Relaxed structures: P-3m1 CaI2(0001) on C2/m NiPS3(001)

7 cells of CaI2(0001) on 2 of NiPS3(001), with [1-540] along [110]; the film is strained by −2.0% and −2.0% in the plane and +1.8% along its normal. The learned potential PET-MAD placed the film on the substrate, for up to three pairs of terminations. DFT then relaxed up to 6 Å on each side of the interface, with the rest of the substrate held and the rest of the film rigid, and the same atoms of each slab alone.

The interface (21 Ca, 42 I, 32 Ni, 32 P and 96 S atoms), relaxed in r2SCAN+rVV10:
223
Lattice="5.8008 10.0412 0 -5.8008 10.0412 0 0 0 57.6" pbc="T T F"
S -0.463 2.51 7.051
S -0.392 5.814 7.059
S -3.363 7.531 7.051
S 2.437 7.531 7.051
S -0.392 9.248 7.059
S -3.292 10.835 7.059
S 2.509 10.835 7.059
S -0.463 12.552 7.051
S -3.292 14.268 7.059
S 2.509 14.268 7.059
S -0.392 15.855 7.059
S -0.392 19.289 7.059
P -1.381 7.531 7.502
P -4.281 12.552 7.502
P 1.52 12.552 7.502
P -1.381 17.572 7.502
Ni -1.388 4.181 8.581
Ni 1.512 5.86 8.581
Ni -4.288 9.202 8.581
Ni 1.512 9.202 8.581
Ni -1.388 10.88 8.581
Ni 4.413 10.88 8.581
Ni -1.388 14.223 8.581
Ni 1.512 15.901 8.581
P -1.395 7.531 9.66
P -4.296 12.552 9.66
P 1.505 12.552 9.66
P -1.395 17.572 9.66
S 0.516 4.227 10.103
S -2.385 5.814 10.103
S 0.587 7.531 10.111
S -2.385 9.248 10.103
S 3.416 9.248 10.103
S -5.285 10.835 10.103
S 0.516 10.835 10.103
S -2.313 12.552 10.111
S 3.488 12.552 10.111
S 0.516 14.268 10.103
S -2.385 15.855 10.103
S 0.587 17.572 10.111
S 1.45 2.51 13.381
S -1.379 4.227 13.389
S 1.521 5.814 13.389
S -1.45 7.531 13.381
S 4.35 7.531 13.381
S -4.279 9.248 13.389
S 1.521 9.248 13.389
S -1.379 10.835 13.389
S 4.422 10.835 13.389
S 1.45 12.552 13.381
S -1.379 14.268 13.389
S 1.521 15.855 13.389
P 0.532 7.531 13.831
P -2.368 12.552 13.831
P 3.433 12.552 13.831
P 0.532 17.572 13.831
Ni 0.525 4.181 14.911
Ni -2.376 5.86 14.911
Ni -2.376 9.202 14.911
Ni 3.425 9.202 14.911
Ni -5.276 10.88 14.911
Ni 0.525 10.88 14.911
Ni 0.525 14.223 14.911
Ni -2.376 15.901 14.911
P 0.517 7.531 15.99
P -2.383 12.552 15.99
P 3.418 12.552 15.99
P 0.518 17.572 15.99
S -0.4 2.51 16.44
S 2.429 4.227 16.432
S -0.472 5.814 16.432
S -3.301 7.531 16.44
S 2.5 7.531 16.44
S -0.472 9.248 16.432
S 5.329 9.248 16.432
S -3.372 10.835 16.432
S 2.429 10.835 16.432
S -0.4 12.552 16.44
S 2.429 14.268 16.432
S -0.472 15.855 16.432
S 0.534 4.227 19.718
S -2.367 5.814 19.718
S 0.462 7.531 19.71
S -2.367 9.248 19.718
S 3.434 9.248 19.718
S -5.267 10.835 19.718
S 0.534 10.835 19.718
S -2.438 12.552 19.71
S 3.363 12.552 19.71
S 0.534 14.268 19.718
S -2.367 15.856 19.718
S 0.462 17.572 19.71
P -0.455 2.51 20.161
P -3.356 7.531 20.161
P 2.445 7.531 20.161
P -0.455 12.552 20.161
Ni -0.463 5.86 21.24
Ni -0.463 9.202 21.24
Ni -3.363 10.88 21.24
Ni 2.438 10.88 21.24
Ni -3.363 14.223 21.24
Ni 2.438 14.223 21.24
Ni -0.463 15.901 21.24
Ni -0.463 19.243 21.24
P -0.47 2.51 22.319
P -3.37 7.531 22.319
P 2.43 7.531 22.319
P -0.47 12.552 22.319
S -1.459 4.227 22.762
S 1.441 5.814 22.762
S -1.388 7.531 22.77
S -4.359 9.248 22.762
S 1.441 9.248 22.762
S -1.459 10.835 22.762
S 4.342 10.835 22.762
S -4.288 12.552 22.77
S 1.513 12.552 22.77
S -1.459 14.268 22.762
S 1.441 15.855 22.762
S -1.388 17.572 22.77
S -0.531 2.507 26.045
S 2.441 4.23 26.046
S -0.451 5.812 26.047
S -3.429 7.539 26.039
S 2.365 7.531 26.042
S -0.449 9.252 26.049
S -3.353 10.828 26.049
S 2.452 10.827 26.047
S -0.529 12.546 26.033
S 2.453 14.272 26.037
S -0.456 15.855 26.039
S -0.452 19.294 26.05
P -1.442 7.533 26.49
P -4.345 12.549 26.493
P 1.46 12.551 26.479
P -1.447 17.573 26.487
Ni -1.449 4.184 27.571
Ni 1.447 5.86 27.577
Ni -4.352 9.203 27.58
Ni 1.451 9.201 27.577
Ni -1.45 10.879 27.572
Ni 4.351 10.879 27.58
Ni -1.453 14.22 27.557
Ni 1.45 15.903 27.555
P 4.345 7.526 28.65
P 1.448 12.555 28.639
P 1.449 2.51 28.657
P -1.456 7.532 28.654
S 0.454 0.791 29.11
S 0.453 4.229 29.105
S -2.457 5.813 29.09
S 0.528 7.53 29.115
S 3.354 9.246 29.106
S -2.448 9.252 29.104
S 0.458 10.839 29.094
S -2.363 12.552 29.1
S 3.429 12.561 29.1
S 0.452 14.274 29.068
S -2.444 15.843 29.09
S 0.527 17.562 29.098
I -1.194 5.61 32.747
I 2.935 7.063 32.743
I -4.514 8.492 32.749
I -0.391 9.909 32.744
I 3.768 11.342 32.749
I -3.704 12.791 32.749
I 0.449 14.22 32.773
Ca 0.449 0.831 34.563
Ca 1.284 5.144 34.561
Ca -2.036 8 34.56
Ca 2.1 9.445 34.556
Ca -1.213 12.303 34.56
Ca 2.943 13.74 34.561
Ca -0.38 16.622 34.559
I -0.374 3.228 36.37
I 0.45 7.531 36.372
I 4.587 8.966 36.371
I -2.865 10.396 36.372
I 1.276 11.832 36.37
I -2.035 14.703 36.369
I 2.106 16.135 36.37
I -1.212 5.621 39.824
I 2.932 7.055 39.824
I -4.526 8.49 39.824
I -0.383 9.924 39.824
I 3.761 11.359 39.824
I -3.697 12.793 39.824
I 0.446 14.228 39.824
Ca 0.446 0.842 41.643
Ca 1.275 5.145 41.643
Ca -2.04 8.014 41.643
Ca 2.104 9.448 41.643
Ca -1.211 12.317 41.643
Ca 2.932 13.752 41.643
Ca -0.382 16.62 41.643
I -0.383 3.234 43.464
I 0.445 7.538 43.464
I 4.589 8.972 43.464
I -2.869 10.407 43.464
I 1.274 11.841 43.464
I -2.041 14.71 43.464
I 2.103 16.144 43.464
I -1.212 5.621 46.914
I 2.931 7.056 46.914
I -4.527 8.49 46.914
I -0.384 9.924 46.914
I 3.76 11.359 46.914
I -3.698 12.793 46.914
I 0.445 14.228 46.914
Ca 0.443 0.836 48.732
Ca 1.271 5.14 48.732
Ca -2.043 8.009 48.732
Ca 2.1 9.443 48.732
Ca -1.215 12.312 48.732
Ca 2.929 13.747 48.732
Ca -0.386 16.615 48.732
I -0.386 3.232 50.54
I 0.443 7.535 50.54
I 4.586 8.969 50.54
I -2.872 10.404 50.54
I 1.271 11.838 50.54
I -2.043 14.707 50.54
I 2.1 16.142 50.54

The strained slab of P-3m1 CaI2(0001) alone (21 Ca and 42 I atoms), relaxed in r2SCAN+rVV10:
63
Lattice="5.8008 10.0412 0 -5.8008 10.0412 0 0 0 32" pbc="T T F"
I -1.21 5.621 7.098
I 2.933 7.052 7.096
I -4.526 8.491 7.097
I -0.382 9.926 7.097
I 3.764 11.363 7.098
I -3.698 12.797 7.097
I 0.446 14.229 7.099
Ca 0.449 0.842 8.909
Ca 1.274 5.144 8.912
Ca -2.041 8.012 8.906
Ca 2.102 9.446 8.904
Ca -1.212 12.317 8.91
Ca 2.933 13.751 8.909
Ca -0.383 16.62 8.906
I -0.381 3.235 10.725
I 0.447 7.542 10.723
I 4.588 8.974 10.72
I -2.867 10.406 10.725
I 1.274 11.84 10.721
I -2.039 14.714 10.725
I 2.103 16.146 10.722
I -1.213 5.622 14.188
I 2.931 7.057 14.188
I -4.527 8.491 14.188
I -0.384 9.926 14.188
I 3.76 11.36 14.188
I -3.699 12.795 14.188
I 0.445 14.229 14.188
Ca 0.445 0.843 16.008
Ca 1.274 5.146 16.008
Ca -2.041 8.015 16.008
Ca 2.103 9.45 16.008
Ca -1.212 12.319 16.008
Ca 2.931 13.753 16.008
Ca -0.383 16.622 16.008
I -0.384 3.236 17.828
I 0.444 7.539 17.828
I 4.588 8.974 17.828
I -2.87 10.408 17.828
I 1.273 11.842 17.828
I -2.042 14.711 17.828
I 2.102 16.146 17.828
I -1.214 5.622 21.279
I 2.93 7.057 21.279
I -4.528 8.492 21.279
I -0.385 9.926 21.279
I 3.759 11.36 21.279
I -3.7 12.795 21.279
I 0.444 14.229 21.279
Ca 0.442 0.838 23.096
Ca 1.27 5.141 23.096
Ca -2.044 8.01 23.096
Ca 2.099 9.445 23.096
Ca -1.216 12.314 23.096
Ca 2.928 13.748 23.096
Ca -0.387 16.617 23.096
I -0.387 3.233 24.904
I 0.442 7.536 24.904
I 4.585 8.971 24.904
I -2.873 10.405 24.904
I 1.27 11.84 24.904
I -2.044 14.709 24.904
I 2.099 16.143 24.904
